Relaxed structures: I-42d ZnSiAs2(110) on Pnma SrTa2O6(001)

2 cells of ZnSiAs2(110) on 1 of SrTa2O6(001), with [1-10] along [010]; the film is strained by +0.9% and −3.6% in the plane and +0.3% along its normal. The learned potential PET-MAD placed the film on the substrate, for up to three pairs of terminations. DFT then relaxed up to 6 Å on each side of the interface, with the rest of the substrate held and the rest of the film rigid, and the same atoms of each slab alone.

The interface (48 As, 84 O, 24 Si, 14 Sr, 28 Ta and 24 Zn atoms), relaxed in r2SCAN+rVV10:
222
Lattice="7.6219 0 0 0 11.0044 0 0 0 57.6" pbc="T T F"
O 3.934 0.218 7.203
O 7.494 0.217 7.203
O 1.905 9.257 7.514
O 7.449 3.351 7.649
O 3.982 3.354 7.652
O 5.716 9.223 8.039
Ta 0.06 9.558 8.172
Ta 3.753 9.558 8.173
Ta 3.825 1.732 8.43
Ta 7.607 1.731 8.43
Sr 1.907 5.902 8.356
O 1.904 1.527 8.538
Sr 5.717 4.84 8.638
O 5.715 1.452 8.999
O 0.263 7.701 8.992
O 3.546 7.703 8.992
O 0.224 10.488 9.715
O 3.588 10.488 9.715
O 0.261 5.182 9.9
O 3.55 5.183 9.9
O 5.716 6.854 10.346
O 0.241 2.304 10.397
O 3.566 2.304 10.397
Ta 3.864 7.095 10.883
Ta 7.575 7.096 10.883
O 5.717 3.938 10.996
Sr 5.716 10.75 10.966
O 1.906 7.097 11.171
Sr 1.905 0.522 11.285
Ta 0.034 3.92 11.359
Ta 3.782 3.919 11.358
O 1.906 4.041 11.929
O 4.197 8.655 11.918
O 7.237 8.655 11.917
O 4.046 5.788 12.346
O 7.387 5.788 12.345
O 4.075 0.266 12.718
O 7.357 0.266 12.718
O 4.194 3.161 13.161
O 7.239 3.161 13.161
O 1.905 9.575 13.153
Sr 1.905 5.937 13.728
Ta 0.03 9.436 13.73
Ta 3.781 9.436 13.73
O 1.905 1.617 13.76
O 5.716 9.388 14.125
Ta 3.841 1.568 14.155
Ta 7.592 1.568 14.155
Sr 5.716 5.067 14.157
O 5.716 1.429 14.732
O 0.383 7.843 14.724
O 3.428 7.843 14.724
O 0.264 10.739 15.166
O 3.547 10.739 15.166
O 0.264 5.237 15.522
O 3.547 5.237 15.522
O 0.383 2.341 15.965
O 3.428 2.341 15.965
O 5.716 6.931 15.957
Ta 3.841 7.07 16.534
Ta 7.592 7.07 16.534
Sr 5.716 10.569 16.532
O 5.716 3.886 16.564
O 1.905 7.119 16.929
Sr 1.905 0.435 16.961
Ta 0.03 3.934 16.959
Ta 3.781 3.934 16.959
O 1.905 4.073 17.536
O 4.194 8.664 17.528
O 7.239 8.664 17.528
O 4.075 5.768 17.971
O 7.357 5.768 17.971
O 4.075 0.266 18.327
O 7.357 0.266 18.327
O 4.194 3.161 18.769
O 7.239 3.161 18.769
O 1.905 9.575 18.761
Sr 1.905 5.937 19.336
Ta 0.03 9.436 19.338
Ta 3.781 9.436 19.338
O 1.905 1.617 19.368
O 5.716 9.388 19.733
Ta 3.841 1.568 19.763
Ta 7.592 1.568 19.763
Sr 5.716 5.067 19.765
O 5.716 1.429 20.34
O 0.383 7.843 20.332
O 3.428 7.843 20.332
O 0.264 10.739 20.775
O 3.547 10.739 20.775
O 0.25 5.235 21.137
O 3.563 5.245 21.154
O 0.38 2.348 21.577
O 3.434 2.357 21.572
O 5.718 6.961 21.602
Ta 7.609 7.027 22.118
Ta 3.822 7.054 22.136
Sr 5.711 10.523 22.128
O 5.721 3.85 22.17
Sr 1.919 0.428 22.517
Ta 0.015 3.925 22.613
Ta 3.815 3.922 22.624
O 1.901 7.059 22.568
O 4.075 8.727 23.041
O 7.352 8.719 23.018
O 1.901 4.106 23.119
O 4.114 5.781 23.606
O 7.32 5.763 23.595
O 7.388 0.339 23.89
O 4.075 0.391 23.858
O 4.077 3.14 24.406
O 7.342 3.118 24.402
O 1.897 9.67 24.415
Ta 0.047 9.262 24.884
Sr 1.925 5.877 24.95
Ta 3.767 9.324 24.952
O 5.728 9.305 24.987
Ta 3.906 1.462 25.334
Ta 7.568 1.479 25.3
O 1.897 1.606 25.317
Sr 5.699 6.448 25.518
O 0.259 7.607 25.564
O 3.549 7.655 25.629
O 5.748 1.507 25.968
O 3.646 10.741 26.322
O 0.133 10.687 26.467
As 1.879 3.739 27.747
As 5.465 3.702 28.084
As 5.738 8.708 28.054
Si 7.539 10.108 28.076
As 1.837 8.808 28.227
Zn 3.856 10.141 28.325
Zn 7.571 4.788 28.687
Si 3.57 4.851 28.741
As 7.553 0.849 29.797
Zn 1.828 2.348 29.971
Si 5.683 2.264 30.019
As 3.771 0.887 30.06
As 3.713 6.473 30.316
Si 1.796 7.805 30.278
Zn 5.674 7.912 30.257
As 7.545 6.42 30.389
As 5.719 3.546 32.039
Zn 7.556 10.687 32.014
As 1.795 3.585 32.144
Si 3.709 10.611 32.106
Zn 3.779 4.944 32.23
Si 7.552 4.99 32.209
As 1.833 9.215 32.155
As 5.609 9.245 32.233
As 3.701 0.907 34.077
Si 1.833 2.306 34.126
Zn 5.649 2.31 34.128
As 7.512 6.409 34.077
Zn 1.838 7.812 34.128
Si 5.644 7.808 34.126
As 7.592 0.896 34.175
As 3.781 6.398 34.175
As 1.875 3.648 36.062
Si 3.739 5.056 36.113
Zn 7.555 5.062 36.105
As 5.686 9.15 36.062
Zn 3.744 10.564 36.105
Si 7.55 10.559 36.113
As 5.607 3.656 36.159
As 1.796 9.158 36.159
As 7.512 0.907 38.044
As 3.701 6.409 38.044
As 3.781 0.896 38.141
Zn 1.838 2.31 38.095
Si 5.644 2.306 38.093
As 7.592 6.398 38.141
Si 1.833 7.808 38.093
Zn 5.649 7.812 38.095
As 5.686 3.648 40.028
As 1.875 9.15 40.028
As 1.796 3.656 40.126
Zn 3.744 5.062 40.072
Si 7.55 5.056 40.08
As 5.607 9.158 40.126
Si 3.739 10.559 40.08
Zn 7.555 10.564 40.072
As 3.701 0.907 42.01
As 7.512 6.409 42.01
As 7.592 0.896 42.108
Si 1.833 2.306 42.06
Zn 5.649 2.31 42.062
As 3.781 6.398 42.108
Zn 1.838 7.812 42.062
Si 5.644 7.808 42.06
As 1.875 3.648 43.995
Si 3.739 5.056 44.047
Zn 7.555 5.062 44.039
As 5.686 9.15 43.995
Zn 3.744 10.564 44.039
Si 7.55 10.559 44.047
As 5.607 3.656 44.092
As 1.796 9.158 44.092
As 7.514 0.902 46.005
Zn 1.86 2.294 46.002
Si 5.632 2.303 46.009
As 3.703 6.404 46.005
Si 1.821 7.805 46.009
Zn 5.671 7.797 46.002
As 3.789 0.864 46.067
As 7.601 6.366 46.067
As 5.667 3.68 47.919
As 1.856 9.182 47.919
Si 7.591 5.014 48.034
Si 3.78 10.516 48.034
As 1.867 3.628 48.06
As 5.678 9.13 48.06
Zn 3.765 5.169 48.152
Zn 7.576 10.671 48.152
Si 1.715 1.828 49.548
Zn 5.702 1.94 49.549
Si 5.527 7.331 49.548
Zn 1.891 7.443 49.549
As 3.672 0.693 50.071
As 7.483 6.195 50.071
As 7.578 0.76 50.409
As 3.767 6.262 50.409

The strained slab of I-42d ZnSiAs2(110) alone (48 As, 24 Si and 24 Zn atoms), relaxed in r2SCAN+rVV10:
96
Lattice="7.6219 0 0 0 11.0044 0 0 0 35.84" pbc="T T F"
As 1.88 3.481 6.588
As 5.691 8.983 6.588
As 5.569 3.432 6.928
As 1.758 8.935 6.928
Si 3.616 4.575 7.474
Zn 7.615 4.648 7.454
Si 7.427 10.077 7.473
Zn 3.805 10.151 7.454
As 7.594 0.885 8.933
Zn 1.882 2.413 8.855
As 3.782 6.388 8.933
Zn 5.693 7.915 8.855
Si 5.68 2.251 8.964
Si 1.869 7.753 8.964
As 3.765 0.904 9.075
As 7.576 6.406 9.075
As 5.705 3.598 10.923
As 1.894 9.1 10.923
As 1.801 3.64 11.002
Zn 3.778 5.032 10.992
Si 7.543 5.04 10.996
As 5.612 9.142 11.002
Si 3.732 10.542 10.996
Zn 7.589 10.534 10.992
As 3.713 0.893 12.912
As 7.524 6.395 12.912
As 7.604 0.882 13.009
Si 1.845 2.292 12.961
Zn 5.661 2.296 12.963
As 3.793 6.384 13.009
Zn 1.85 7.798 12.963
Si 5.656 7.794 12.961
As 1.887 3.634 14.896
Si 3.75 5.042 14.948
Zn 7.566 5.048 14.94
As 5.698 9.136 14.896
Si 7.561 10.544 14.948
Zn 3.755 10.55 14.94
As 5.618 3.642 14.994
As 1.807 9.144 14.994
As 7.524 0.893 16.878
Zn 1.85 2.296 16.93
Si 5.656 2.292 16.928
As 3.713 6.395 16.878
Si 1.845 7.794 16.928
Zn 5.661 7.798 16.93
As 3.793 0.882 16.976
As 7.604 6.384 16.976
As 5.698 3.634 18.863
Zn 3.755 5.048 18.907
Si 7.561 5.042 18.915
As 1.887 9.136 18.863
Si 3.75 10.544 18.915
Zn 7.566 10.55 18.907
As 1.807 3.642 18.96
As 5.618 9.144 18.96
As 3.713 0.893 20.845
As 7.524 6.395 20.845
As 7.604 0.882 20.943
Si 1.845 2.292 20.895
Zn 5.661 2.296 20.897
As 3.793 6.384 20.943
Zn 1.85 7.798 20.897
Si 5.656 7.794 20.895
As 1.887 3.634 22.83
As 5.698 9.136 22.83
As 5.618 3.642 22.927
Si 3.75 5.042 22.881
Zn 7.566 5.048 22.873
As 1.807 9.144 22.927
Si 7.561 10.544 22.881
Zn 3.755 10.55 22.873
As 7.525 0.888 24.84
Zn 1.872 2.28 24.837
Si 5.644 2.288 24.844
As 3.714 6.39 24.84
Si 1.833 7.791 24.844
Zn 5.683 7.783 24.837
As 3.801 0.85 24.902
As 7.612 6.352 24.902
As 5.679 3.666 26.754
As 1.868 9.168 26.754
As 1.878 3.614 26.895
Si 7.603 5 26.869
As 5.689 9.116 26.895
Si 3.791 10.502 26.869
Zn 3.777 5.155 26.987
Zn 7.588 10.657 26.987
Si 1.727 1.814 28.383
Zn 5.714 1.926 28.383
Si 5.538 7.316 28.383
Zn 1.903 7.428 28.383
As 3.684 0.679 28.906
As 7.495 6.181 28.906
As 7.589 0.745 29.244
As 3.778 6.248 29.244
